Relaxed point defects in Cu2CdSiS4 (Pmn21)

Each is one defect in a periodic cell, named by the atoms that it adds and removes. Nearby atoms may have rearranged, and its site needn't be the most stable one. Unless it was free, the lattice is the bulk crystal's, which may come from another functional.

One interstitial Si atom (Cd8Cu16S32Si9, charge +3, atomic moments summing to 0.7 μB), loosely relaxed in r2SCAN:
65
Lattice="7.6106 6.4405 -6.239 7.6106 -6.4405 -6.239 -7.6106 6.4405 -6.239" pbc="T T T"
S 7.648 4.681 -16.678
S 5.493 7.511 -16.485
Cu 5.755 5.369 -15.636
S 3.756 1.768 -13.524
S 11.366 1.855 -13.541
S 3.81 8.311 -13.548
S 5.965 5.473 -13.365
S 7.561 2.35 -13.066
S 1.775 5.46 -12.737
Cu 1.808 7.902 -12.665
Cd 4.048 4.052 -12.648
Cu 1.849 1.094 -12.494
Cu 5.702 1.116 -12.482
Cu 9.452 1.195 -12.521
Cu 13.293 1.19 -12.505
Si 7.641 4.428 -12.527
Cu 5.696 7.589 -12.496
Si 1.681 5.713 -10.522
S 7.627 -1.946 -10.376
S -0.232 4.608 -10.37
S 7.654 4.603 -10.4
S 5.345 7.415 -10.262
S 1.824 7.888 -10.336
S 5.546 0.855 -10.225
S 2.112 1.047 -10.237
S 9.677 1.113 -10.239
S -2.2 7.461 -10.238
S 4.203 3.881 -10.067
S 3.798 -2.312 -9.99
Cu 9.652 -1.085 -9.991
S 11.465 -2.328 -9.867
Cd 7.533 2.267 -9.452
Cu 5.715 -1.247 -9.376
Cu 1.951 -1.091 -9.397
Si 3.886 1.873 -9.401
Si 11.407 2.084 -9.435
Si 3.761 8.539 -9.404
Cd 0.007 2.131 -9.341
Cu -2.065 5.372 -9.292
Cu 5.799 5.377 -9.326
Cd -0.427 8.959 -9.288
Cu 2.7 4.763 -8.774
S 3.765 1.851 -7.269
S 1.72 -1.026 -7.13
S 5.913 -1.001 -7.137
S -5.909 5.414 -7.128
S -1.693 5.41 -7.07
S 5.898 5.49 -7.081
S 7.607 -4.118 -6.856
S 7.459 2.395 -6.92
S 1.734 5.406 -6.943
S -0.015 2.295 -6.842
Cd 3.784 -2.239 -6.294
Si 7.485 -2.1 -6.295
Cu 1.869 1.099 -6.265
Cd -3.822 4.205 -6.301
Si -0.036 4.337 -6.272
Si 7.6 4.447 -6.324
Cu 5.664 1.121 -6.248
Cd 3.96 4.137 -6.161
S 2.015 1.037 -3.994
S 3.784 -2.301 -3.763
Si 3.706 2.013 -3.172
Cd -0.128 2.146 -3.18
Cu 1.936 -1.102 -3.146

S in place of one Cu atom (Cd8Cu15S33Si8, charge +1), relaxed in r2SCAN:
64
Lattice="7.6106 6.4405 -6.239 7.6106 -6.4405 -6.239 -7.6106 6.4405 -6.239" pbc="T T T"
S 7.619 4.523 -16.632
S 5.45 7.434 -16.496
Cu 5.722 5.309 -15.605
S 3.812 1.826 -13.617
S 11.374 1.89 -13.524
S 3.817 8.282 -13.525
S 1.739 5.407 -13.345
S 5.927 5.416 -13.331
S 7.616 2.326 -13.079
Cu 5.706 1.158 -12.566
Cd 3.835 4.1 -12.587
Cu 9.487 1.121 -12.493
Cu 13.278 1.165 -12.536
Si 7.613 4.386 -12.519
Cu 1.905 7.552 -12.505
Cu 5.723 7.556 -12.469
S 1.499 0.93 -11.686
S 7.622 -1.863 -10.376
S 0.06 4.629 -10.422
S 7.615 4.578 -10.382
S 5.454 1.029 -10.278
S -2.06 7.443 -10.256
S 9.677 1.019 -10.22
S 2.131 7.48 -10.232
S 5.532 7.479 -10.197
S 3.835 -2.309 -9.974
S 11.444 -2.307 -9.99
S 3.803 4.12 -10.01
S 1.963 1.051 -9.729
Cu 5.712 -1.081 -9.394
Cu 9.547 -1.137 -9.38
Si 11.374 2.021 -9.417
Cd 7.579 2.229 -9.424
Cu -1.878 5.283 -9.379
Cu 5.689 5.315 -9.374
Cu 1.966 5.351 -9.366
Si 3.822 8.497 -9.419
Cd 0.015 8.637 -9.379
Cu 1.911 -1.24 -9.307
Si 3.888 2.111 -9.345
Cd -0.387 2.455 -9.28
S 3.837 1.922 -7.23
S -5.862 5.284 -7.15
S 5.919 -0.974 -7.127
S -1.671 5.414 -7.1
S 1.716 5.417 -7.1
S 5.958 5.428 -7.101
S 1.734 -1.051 -7.044
S 7.462 -4.019 -6.897
S 7.629 2.291 -6.882
S 0.005 2.336 -6.811
Cd 3.866 -2.239 -6.254
Si 7.617 -1.977 -6.32
Cu 1.896 1.132 -6.291
Cu 5.741 1.154 -6.266
Cd -3.729 4.157 -6.276
Cd 3.836 4.278 -6.263
Si 7.63 4.349 -6.299
Si 0.024 4.41 -6.269
S 2.158 1.038 -4.033
S 3.831 -2.342 -3.717
Cu 1.946 -1.094 -3.167
Si 3.877 2.061 -3.213
Cd 0.08 2.222 -3.192

S in place of one Si atom (Cd8Cu16S33Si7, charge +1, atomic moments summing to 0.8 μB), loosely relaxed in r2SCAN:
64
Lattice="7.6106 6.4405 -6.239 7.6106 -6.4405 -6.239 -7.6106 6.4405 -6.239" pbc="T T T"
S 7.612 4.594 -16.632
S 5.483 7.458 -16.452
Cu 5.699 5.313 -15.605
S 11.409 1.839 -13.513
S 3.803 1.863 -13.511
S 3.818 8.333 -13.495
S 1.719 5.42 -13.263
S 5.905 5.404 -13.332
S 7.605 2.339 -13.08
Cu 1.892 1.128 -12.49
Cu 5.7 1.113 -12.49
Cu 9.504 1.112 -12.489
Cu 13.327 1.127 -12.485
Cd 3.821 4.183 -12.479
Si 7.609 4.397 -12.509
Cu 1.901 7.584 -12.485
Cu 5.756 7.553 -12.511
S -0.012 4.575 -10.375
S 7.609 4.578 -10.38
S 2.128 1.016 -10.217
S 5.502 1.037 -10.194
S 9.719 1.04 -10.194
S -2.101 7.503 -10.219
S 2.095 7.485 -10.213
S 5.514 7.47 -10.213
S 7.621 -1.79 -10.068
S 3.797 -2.323 -9.953
S 11.422 -2.313 -9.955
S 3.794 4.128 -9.944
Cd 0.002 2.2 -9.508
Cu 1.914 -1.128 -9.367
Si 3.803 2.06 -9.397
Si 11.419 2.063 -9.395
Cd 7.609 2.246 -9.38
Cu 1.895 5.35 -9.361
Cu 5.695 5.315 -9.366
Cu -1.923 5.37 -9.38
Si 3.81 8.485 -9.415
Cd 0 8.717 -9.386
Cu 5.681 -1.156 -9.285
Cu 9.553 -1.128 -9.276
S 3.796 1.888 -7.258
S -1.731 5.495 -7.176
S 1.707 -1.045 -7.094
S -5.912 5.419 -7.089
S 5.906 5.416 -7.09
S 1.685 5.46 -7.146
S 5.885 -1.025 -7.028
S 0.013 2.191 -6.944
S 7.608 -4.121 -6.81
S 7.612 2.326 -6.84
S -0.003 4.291 -6.353
Si 7.607 -2.054 -6.276
Cu 1.868 1.095 -6.266
Cu 5.713 1.14 -6.251
Cd -3.803 4.231 -6.264
Cd 3.806 4.219 -6.261
Si 7.61 4.395 -6.288
Cd 3.79 -2.279 -6.247
S 2.095 1.03 -3.971
S 3.803 -2.314 -3.714
Si 3.795 2.055 -3.174
Cu 1.909 -1.125 -3.123
Cd -0.003 2.26 -3.122

Cu in place of one S atom (Cd8Cu17S31Si8, charge -1), relaxed in r2SCAN:
64
Lattice="7.6106 6.4405 -6.239 7.6106 -6.4405 -6.239 -7.6106 6.4405 -6.239" pbc="T T T"
S 7.611 4.516 -16.69
S 5.668 7.552 -16.439
Cu 5.712 5.346 -15.701
Si 3.955 8.548 -15.661
S 3.732 1.823 -13.578
S 11.486 1.821 -13.577
S 3.894 8.346 -13.511
S 5.881 5.206 -13.395
S 1.714 5.442 -13.267
S 7.609 2.205 -13.086
Cu 5.672 7.307 -12.562
Cu 5.633 1.123 -12.5
Cu 9.583 1.122 -12.5
Cu 1.786 1.164 -12.497
Cu 13.434 1.163 -12.496
Cd 3.732 4.106 -12.468
Si 7.61 4.267 -12.547
Si -0.001 4.402 -12.455
Cu 1.935 7.625 -12.528
S -0.001 4.354 -10.357
S 7.61 4.469 -10.418
S 7.611 -1.01 -10.256
S 5.615 7.533 -10.288
S 1.942 1.112 -10.203
S 5.325 1.089 -10.225
S 9.896 1.09 -10.225
S -2.13 7.463 -10.246
S 2.128 7.463 -10.245
S 3.803 -2.325 -10.007
S 11.416 -2.325 -10.008
S 3.768 4.188 -9.938
Cu 1.898 -1.093 -9.461
Cd 7.61 2.05 -9.508
Si 3.852 8.475 -9.475
Si 3.655 2.108 -9.424
Cu -1.794 5.324 -9.364
Cu 1.791 5.325 -9.363
Cu 5.735 5.363 -9.435
Cd -0.002 8.635 -9.4
Cu 5.585 -1.135 -9.294
Cu 9.637 -1.133 -9.291
Cd 0 1.558 -8.363
S 3.715 1.905 -7.275
S 1.728 -1.236 -7.155
S -5.92 5.42 -7.131
S -1.664 5.436 -7.075
S 1.662 5.434 -7.075
S 5.918 5.419 -7.132
S 7.609 -4.037 -7.024
S 5.895 -0.999 -7.03
S 7.609 2.301 -6.926
Si 7.61 4.37 -6.357
Cu 1.933 0.869 -6.331
Cu 5.673 1.184 -6.29
Cd -3.765 4.267 -6.323
Cd 3.764 4.266 -6.324
Cd 3.876 -2.336 -6.229
Cu -0.002 2.31 -5.956
Si -0.001 4.515 -5.982
S 1.995 1.092 -4.053
S 3.84 -2.254 -3.698
Cd 0.001 2.853 -3.313
Cu 1.873 -1.076 -3.194
Si 3.756 2.035 -3.237

Cu in place of one S atom (Cd8Cu17S31Si8, charge -3), loosely relaxed in r2SCAN:
64
Lattice="7.6106 6.4405 -6.239 7.6106 -6.4405 -6.239 -7.6106 6.4405 -6.239" pbc="T T T"
S 7.611 4.514 -16.685
S 5.751 7.516 -16.42
Cu 5.666 5.289 -15.719
Si 4.055 8.518 -15.618
S 3.681 1.885 -13.555
S 11.542 1.883 -13.556
S 4.014 8.295 -13.466
S 5.886 5.184 -13.404
S 1.709 5.44 -13.295
S 7.61 2.224 -13.014
Cu 5.981 7.281 -12.552
Cu 1.964 7.637 -12.556
Cu 1.744 1.127 -12.495
Cu 13.477 1.125 -12.493
Si 7.61 4.288 -12.514
Cu 5.563 1.275 -12.442
Cu 9.658 1.274 -12.445
Cd 3.747 4.155 -12.43
S 7.609 -0.81 -10.393
S -0.001 4.36 -10.371
S 7.611 4.412 -10.369
S 5.433 7.338 -10.26
S -2.037 7.519 -10.253
S 2.039 7.519 -10.254
S 1.859 1.078 -10.184
S 5.209 1.081 -10.183
S 10.011 1.081 -10.186
S 3.839 -2.377 -10.013
S 11.38 -2.377 -10.013
S 3.692 4.152 -9.898
Cd 7.611 1.905 -9.606
Cu 1.943 -1.148 -9.479
Si 3.82 8.404 -9.46
Si 3.554 2.079 -9.378
Cu 5.701 5.252 -9.367
Cu -1.771 5.392 -9.388
Cu 1.77 5.392 -9.388
Cu 5.658 -1.187 -9.34
Cu 9.56 -1.187 -9.34
Cd 0 8.676 -9.314
Cd -0.002 1.871 -8.394
S 1.723 -1.255 -7.164
S 3.592 1.856 -7.227
S 5.896 -1 -7.056
S -5.899 5.365 -7.081
S 5.896 5.365 -7.082
S -1.735 5.65 -7.122
S 1.728 5.648 -7.122
S 7.609 -4.043 -7.05
S 7.608 2.279 -6.977
Cu 1.625 0.842 -6.314
Cu 5.641 1.197 -6.317
Cd -3.664 4.236 -6.322
Cd 3.659 4.237 -6.322
Si 7.609 4.324 -6.345
Cd 3.86 -2.289 -6.191
Si 7.608 -2.059 -6.246
Si -0.004 4.7 -6.158
Cu -0.002 2.547 -6.018
S 2.182 0.892 -4.021
S 3.918 -2.29 -3.659
Cd 0.005 2.652 -3.498
Si 3.792 1.963 -3.22
Cu 1.911 -1.192 -3.126

Cu in place of one S atom (Cd8Cu17S31Si8, charge -2, atomic moments summing to 0.6 μB), relaxed in r2SCAN:
64
Lattice="7.6106 6.4405 -6.239 7.6106 -6.4405 -6.239 -7.6106 6.4405 -6.239" pbc="T T T"
S 7.611 4.526 -16.691
S 5.709 7.544 -16.424
Cu 5.69 5.325 -15.709
Si 3.995 8.538 -15.648
S 3.716 1.847 -13.563
S 11.505 1.847 -13.564
S 3.93 8.335 -13.497
S 5.886 5.198 -13.399
S 1.709 5.44 -13.281
S 7.609 2.217 -13.058
Cu 5.747 7.303 -12.563
Cu 1.767 1.15 -12.493
Cu 13.452 1.148 -12.491
Cu 5.611 1.177 -12.483
Cu 9.608 1.178 -12.486
Cd 3.739 4.128 -12.46
Si 7.61 4.276 -12.529
Si -0.002 4.398 -12.457
Cu 1.941 7.629 -12.542
S 0 4.364 -10.356
S 7.611 4.441 -10.394
S 7.611 -0.901 -10.334
S 2.078 7.483 -10.25
S 5.527 7.454 -10.279
S 1.9 1.104 -10.187
S 5.27 1.083 -10.213
S 9.95 1.083 -10.216
S -2.079 7.483 -10.249
S 3.815 -2.352 -10.002
S 11.405 -2.351 -10.002
S 3.741 4.172 -9.932
Cd 7.61 1.979 -9.558
Cu 1.919 -1.114 -9.468
Si 3.828 8.434 -9.468
Si 3.613 2.098 -9.408
Cu -1.798 5.344 -9.377
Cu 1.796 5.345 -9.376
Cu 5.72 5.323 -9.418
Cd -0.001 8.658 -9.369
Cu 5.628 -1.174 -9.319
Cu 9.593 -1.174 -9.317
Cd -0.001 1.662 -8.332
S 3.679 1.895 -7.258
S 1.723 -1.241 -7.159
S -5.912 5.403 -7.116
S 5.91 5.403 -7.119
S -1.696 5.517 -7.101
S 1.692 5.516 -7.1
S 7.609 -4.033 -7.021
S 5.897 -1 -7.044
S 7.609 2.298 -6.954
Si 7.609 4.357 -6.356
Cu 1.86 0.865 -6.323
Cu 5.667 1.187 -6.302
Cd -3.73 4.262 -6.316
Cd 3.728 4.263 -6.316
Cd 3.869 -2.314 -6.221
Si -0.002 4.574 -6.058
Cu -0.003 2.383 -5.933
S 2.083 1.012 -4.039
S 3.868 -2.268 -3.692
Cd 0.001 2.799 -3.37
Cu 1.889 -1.117 -3.175
Si 3.782 1.994 -3.228

Cu in place of one Si atom (Cd8Cu17S32Si7, charge -3), loosely relaxed in r2SCAN:
64
Lattice="7.6106 6.4405 -6.239 7.6106 -6.4405 -6.239 -7.6106 6.4405 -6.239" pbc="T T T"
S 7.611 4.551 -16.632
S 5.502 7.478 -16.454
Cu 5.686 5.312 -15.629
S 3.766 1.907 -13.524
S 11.451 1.902 -13.525
S 3.806 8.314 -13.504
S 1.705 5.425 -13.251
S 5.9 5.357 -13.347
S 7.608 2.294 -13.035
Cu 1.88 1.117 -12.491
Cu 5.666 1.096 -12.495
Cu 9.537 1.108 -12.489
Cu 13.337 1.119 -12.49
Cd 3.804 4.195 -12.495
Si -0.002 4.384 -12.465
Si 7.609 4.365 -12.536
Cu 5.735 7.532 -12.505
Cu 1.886 7.605 -12.498
S 7.61 4.56 -10.393
S 7.608 -1.822 -10.262
S 0 4.564 -10.344
S 2.106 1.039 -10.215
S 5.492 1.013 -10.205
S 9.725 1.012 -10.199
S -2.108 7.513 -10.225
S 2.104 7.514 -10.231
S 5.498 7.46 -10.215
S 3.82 -2.311 -9.968
S 11.398 -2.311 -9.969
S 3.813 4.108 -9.972
Cu 1.923 -1.127 -9.388
Si 3.808 2.044 -9.397
Si 11.411 2.043 -9.398
Cd 7.608 2.195 -9.425
Cu -1.952 5.349 -9.362
Cu 5.694 5.317 -9.359
Cu 1.945 5.357 -9.358
Si 3.819 8.509 -9.417
Cu 5.726 -1.137 -9.288
Cu 9.491 -1.141 -9.289
Cd -0.002 8.651 -9.331
Cd -0.002 2.246 -9.227
S 3.802 1.876 -7.264
S -1.757 5.49 -7.151
S 1.708 -1.084 -7.106
S -5.902 5.394 -7.075
S 5.903 5.396 -7.077
S 1.754 5.498 -7.146
S 5.901 -1.016 -7.012
S 7.606 2.335 -6.87
S 7.609 -4.113 -6.829
S -0.001 2.178 -6.816
Cd 3.803 -2.251 -6.258
Cu 1.874 1.094 -6.267
Cu 5.718 1.16 -6.253
Cd -3.652 4.263 -6.299
Cd 3.651 4.268 -6.3
Cu -0.001 4.367 -6.263
Si 7.61 4.399 -6.298
S 2.109 1.02 -3.976
S 3.794 -2.334 -3.735
Si 3.788 2.069 -3.178
Cd -0.002 2.354 -3.194
Cu 1.914 -1.123 -3.118

Cu in place of one Si atom (Cd8Cu17S32Si7, charge -2, atomic moments summing to 0.9 μB), loosely relaxed in r2SCAN:
64
Lattice="7.6106 6.4405 -6.239 7.6106 -6.4405 -6.239 -7.6106 6.4405 -6.239" pbc="T T T"
S 7.61 4.556 -16.631
S 5.503 7.477 -16.453
Cu 5.681 5.308 -15.634
S 3.768 1.901 -13.524
S 11.45 1.898 -13.525
S 3.813 8.321 -13.501
S 1.706 5.427 -13.251
S 5.897 5.356 -13.35
S 7.607 2.305 -13.041
Cu 1.879 1.119 -12.492
Cu 5.669 1.116 -12.504
Cu 9.544 1.124 -12.504
Cu 13.339 1.12 -12.49
Cd 3.804 4.195 -12.493
Si 7.609 4.374 -12.533
Cu 5.735 7.519 -12.506
Cu 1.892 7.606 -12.492
S 0 4.564 -10.353
S 7.61 4.565 -10.391
S 7.61 -1.836 -10.239
S 2.103 1.037 -10.215
S 5.49 1.019 -10.204
S 9.727 1.02 -10.202
S -2.107 7.502 -10.218
S 2.103 7.501 -10.221
S 5.501 7.46 -10.213
S 3.824 -2.313 -9.978
S 11.393 -2.312 -9.978
S 3.809 4.113 -9.965
Cu 1.928 -1.13 -9.393
Si 3.801 2.046 -9.398
Si 11.416 2.045 -9.397
Cd 7.608 2.205 -9.419
Cu -1.935 5.335 -9.354
Cu 5.696 5.315 -9.359
Si 3.818 8.506 -9.422
Cu 5.715 -1.13 -9.288
Cu 9.504 -1.129 -9.288
Cd -0.003 2.234 -9.253
Cu 1.93 5.339 -9.35
Cd -0.002 8.663 -9.34
S 3.795 1.881 -7.262
S -1.706 5.511 -7.151
S 1.71 -1.086 -7.109
S -5.899 5.396 -7.075
S 5.896 5.397 -7.075
S 1.702 5.515 -7.147
S 5.9 -1.014 -7.013
S 7.606 2.328 -6.864
S 7.609 -4.112 -6.826
S -0.001 2.17 -6.826
Cd 3.804 -2.249 -6.256
Cu 1.874 1.078 -6.267
Cu 5.711 1.162 -6.25
Cd -3.658 4.269 -6.307
Cd 3.655 4.271 -6.307
Si 7.609 4.393 -6.293
Si 7.609 -2.054 -6.239
Cu -0.002 4.352 -6.24
S 2.106 1.019 -3.974
S 3.798 -2.329 -3.728
Si 3.789 2.066 -3.182
Cd -0.001 2.326 -3.179
Cu 1.913 -1.124 -3.119

Cd in place of one S atom (Cd9Cu16S31Si8, charge +2), relaxed in r2SCAN:
64
Lattice="7.6106 6.4405 -6.239 7.6106 -6.4405 -6.239 -7.6106 6.4405 -6.239" pbc="T T T"
S 7.621 4.616 -16.619
S 5.474 7.449 -16.421
Cu 5.687 5.303 -15.589
S 11.416 1.745 -13.492
S 3.795 1.866 -13.483
S 3.779 8.301 -13.467
S 1.676 5.404 -13.327
S 5.917 5.427 -13.319
S 7.539 2.326 -13.075
Cu 1.883 1.125 -12.486
Cu 5.681 1.073 -12.47
Cd 3.815 4.206 -12.535
Si 7.599 4.407 -12.499
Cu 1.864 7.544 -12.464
Cu 5.702 7.566 -12.483
Si 0.048 10.838 -12.508
Cu 13.356 1.135 -12.441
Cu 9.534 1.68 -12.311
S 7.595 -1.873 -10.376
S -0.016 4.538 -10.396
S 7.634 4.565 -10.369
S 2.08 1.027 -10.214
S 5.493 1.016 -10.196
S 9.683 1.045 -10.166
S -2.137 7.461 -10.211
S 2.03 7.528 -10.165
S 5.485 7.462 -10.21
Cu 2.056 5.315 -9.998
S 3.802 -2.333 -9.924
S 11.394 -2.33 -9.921
S 3.892 4.102 -9.941
Cu 5.689 -1.126 -9.352
Cu 9.502 -1.134 -9.374
Si 3.781 2.013 -9.408
Si 11.41 2.047 -9.361
Cd -0.031 2.198 -9.382
Cu -1.908 5.314 -9.357
Cu 5.757 5.339 -9.352
Si 3.804 8.487 -9.405
Cd -0.123 8.76 -9.382
Cu 1.923 -1.118 -9.348
Cd 7.558 2.252 -9.336
Cd 1.93 5.751 -7.354
S 3.736 1.803 -7.271
S 1.71 -1.069 -7.073
S 5.873 -1.04 -7.083
S -5.878 5.415 -7.083
S -1.679 5.405 -7.098
S 5.961 5.441 -7.09
S 7.595 -4.135 -6.845
S -0.011 2.291 -6.838
S 7.592 2.323 -6.803
Si 7.578 -2.071 -6.303
Cu 5.677 1.135 -6.252
Si -0.027 4.341 -6.255
Cd 3.808 -2.272 -6.225
Cu 1.832 1.079 -6.225
Cd -3.8 4.199 -6.24
Cd 4.204 3.948 -6.131
S 2.084 1.013 -3.954
S 3.817 -2.332 -3.69
Cu 1.935 -1.136 -3.117
Si 3.774 2.024 -3.139
Cd -0.004 2.221 -3.142

Cd in place of one S atom (Cd9Cu16S31Si8, charge -2), loosely relaxed in r2SCAN:
64
Lattice="7.6106 6.4405 -6.239 7.6106 -6.4405 -6.239 -7.6106 6.4405 -6.239" pbc="T T T"
S 7.61 4.612 -16.645
S 5.495 7.474 -16.55
Cu 5.662 5.34 -15.69
S 3.785 1.917 -13.489
S 11.436 1.909 -13.491
S 3.853 8.376 -13.495
S 5.875 5.227 -13.408
S 1.709 5.465 -13.296
S 7.611 2.296 -13.002
Cu 1.792 1.193 -12.584
Cu 13.43 1.191 -12.581
Si 7.611 4.363 -12.505
Cu 1.924 7.628 -12.487
Cu 5.667 1.212 -12.433
Cu 9.554 1.207 -12.436
Cd 3.738 4.201 -12.428
Cu 5.328 7.121 -12.371
S -0.001 4.402 -10.435
S 7.61 4.601 -10.377
S 7.61 -1.436 -10.31
S 2.118 1.03 -10.315
S 5.461 1.085 -10.163
S 9.761 1.086 -10.166
S -1.985 7.503 -10.198
S 1.984 7.501 -10.2
S 5.34 7.384 -10.137
S 3.803 -2.353 -9.981
S 11.413 -2.351 -9.981
S 3.743 4.144 -9.906
Cu 1.945 -1.101 -9.447
Si 3.733 2.063 -9.419
Si 11.489 2.063 -9.42
Cd 7.611 2.228 -9.415
Cu -1.798 5.337 -9.363
Cu 1.796 5.334 -9.362
Si -3.707 8.464 -9.379
Si 3.707 8.46 -9.38
Cu 5.617 -1.105 -9.315
Cu 9.602 -1.101 -9.313
Cu 5.676 5.268 -9.326
Cd 0 8.775 -9.295
Cd 0.005 2.086 -9.064
S 3.759 1.935 -7.257
S 1.737 -1.211 -7.164
S 7.61 -4.045 -7.136
S 5.896 -0.98 -7.058
S -5.91 5.415 -7.071
S 5.906 5.415 -7.071
S -1.708 5.579 -7.089
S 1.699 5.573 -7.088
S 7.609 2.336 -6.859
Cd -0.002 1.94 -6.451
Si 7.609 -2.064 -6.325
Cd -3.713 4.298 -6.283
Cd 3.707 4.297 -6.284
Si 7.609 4.397 -6.294
Cd 3.869 -2.248 -6.188
Cu 5.686 1.182 -6.248
Si -0.007 4.478 -6.225
Cu 2.278 0.688 -6.13
S 2.27 0.945 -3.895
S 3.865 -2.296 -3.666
Cd 0.001 2.397 -3.7
Cu 1.933 -1.17 -3.086

Cd in place of one S atom (Cd9Cu16S31Si8, charge -4), loosely relaxed in r2SCAN:
64
Lattice="7.6106 6.4405 -6.239 7.6106 -6.4405 -6.239 -7.6106 6.4405 -6.239" pbc="T T T"
S 7.613 4.327 -16.607
S 5.465 7.372 -16.489
Cu 5.779 5.251 -15.64
S 3.854 8.294 -13.551
S 3.737 1.919 -13.501
S 11.491 1.926 -13.501
S 1.692 5.497 -13.441
S 5.921 5.37 -13.339
S 7.611 2.302 -12.969
Cd 3.727 4.273 -12.642
Cu 1.909 7.619 -12.556
Cu 1.816 1.145 -12.509
Cu 5.673 1.147 -12.511
Cu 13.409 1.146 -12.51
Cu 9.551 1.153 -12.514
Si 7.614 4.377 -12.502
Si 0.002 10.837 -12.473
Si 0.002 4.53 -12.402
Cu 5.685 7.508 -12.433
S 7.614 -1.777 -10.694
S 7.611 4.638 -10.362
S -2.302 7.558 -10.304
S 2.318 7.565 -10.312
S 2.145 0.933 -10.248
S 5.536 1.061 -10.215
S 9.687 1.059 -10.216
S 3.85 4.046 -10.1
S 5.638 7.52 -10.147
S 3.868 -2.274 -9.865
S 11.358 -2.279 -9.862
Cd 0.004 4.781 -9.818
Cu 5.848 -1.129 -9.459
Cu 9.378 -1.132 -9.456
Cu 1.836 -1.187 -9.4
Si 3.795 1.993 -9.443
Si 11.428 1.993 -9.445
Cd 7.613 2.286 -9.407
Cu 5.621 5.339 -9.372
Si 3.931 8.537 -9.398
Cd -0.003 2.203 -9.255
Cu -2.643 5.63 -9.14
Cu 2.647 5.638 -9.142
Cd 0.015 7.308 -8.897
S 3.765 1.854 -7.31
S 5.927 -0.939 -7.205
S 1.695 -1.069 -7.098
S -5.949 5.416 -7.091
S 5.952 5.416 -7.09
S -2.194 5.454 -6.993
S 2.209 5.463 -6.992
S 7.613 -4.032 -6.862
S 7.614 2.337 -6.872
Si 0.004 4.406 -6.931
S -0.001 2.106 -6.685
Cd 3.895 -2.161 -6.403
Cu 5.71 1.179 -6.31
Cu 1.928 1.075 -6.201
Cd -4.023 4.102 -6.115
Cd 4.027 4.102 -6.113
S 3.759 -2.395 -3.862
S 1.982 1.079 -3.914
Si 3.69 2.09 -3.159
Cd 0.005 2.574 -3.152
Cu 1.989 -1.101 -3.133

Cd in place of one S atom (Cd9Cu16S31Si8, charge +1, atomic moments summing to 0.6 μB), loosely relaxed in r2SCAN:
64
Lattice="7.6106 6.4405 -6.239 7.6106 -6.4405 -6.239 -7.6106 6.4405 -6.239" pbc="T T T"
S 7.631 4.601 -16.621
S 5.483 7.45 -16.426
Cu 5.695 5.3 -15.6
S 11.44 1.819 -13.476
S 3.791 1.864 -13.497
S 3.773 8.264 -13.482
S 1.682 5.395 -13.332
S 5.927 5.425 -13.325
S 7.548 2.32 -13.077
Cd 3.823 4.197 -12.559
Cu 1.886 1.122 -12.481
Cu 5.678 1.084 -12.466
Si 7.604 4.402 -12.502
Cu 1.857 7.533 -12.459
Cu 5.703 7.571 -12.478
Si 0.07 10.844 -12.515
Cu 13.358 1.115 -12.445
Cu 9.543 1.645 -12.33
S 7.564 -1.882 -10.37
S -0.016 4.537 -10.383
S 7.635 4.562 -10.372
S 2.08 1.033 -10.207
S 5.497 1.006 -10.192
S 9.685 1.029 -10.178
S -2.136 7.458 -10.212
S 2.043 7.521 -10.159
S 5.477 7.458 -10.203
S 3.898 4.081 -9.983
Cu 2.058 5.307 -9.964
S 3.798 -2.334 -9.912
S 11.411 -2.336 -9.935
Cu 9.492 -1.158 -9.392
Si 3.79 2.009 -9.398
Si 11.407 2.035 -9.372
Cu -1.92 5.315 -9.355
Cu 5.742 5.327 -9.355
Si 3.804 8.49 -9.385
Cd -0.11 8.738 -9.385
Cu 1.921 -1.115 -9.348
Cu 5.684 -1.131 -9.325
Cd -0.028 2.201 -9.342
Cd 7.562 2.243 -9.344
S 3.76 1.813 -7.267
Cd 2.013 5.621 -7.271
S 1.701 -1.049 -7.075
S 5.89 -1.026 -7.06
S -5.844 5.405 -7.075
S -1.8 5.404 -7.087
S 6.025 5.447 -7.106
S 7.603 -4.135 -6.839
S -0.036 2.319 -6.82
S 7.606 2.328 -6.809
Si 7.59 -2.073 -6.292
Si -0.08 4.413 -6.281
Cd 3.808 -2.234 -6.231
Cu 1.829 1.11 -6.24
Cu 5.691 1.159 -6.246
Cd -3.816 4.141 -6.215
Cd 4.082 4.094 -6.222
S 2.085 1.02 -3.963
S 3.808 -2.343 -3.696
Si 3.778 2.035 -3.15
Cu 1.935 -1.126 -3.116
Cd -0.012 2.23 -3.144
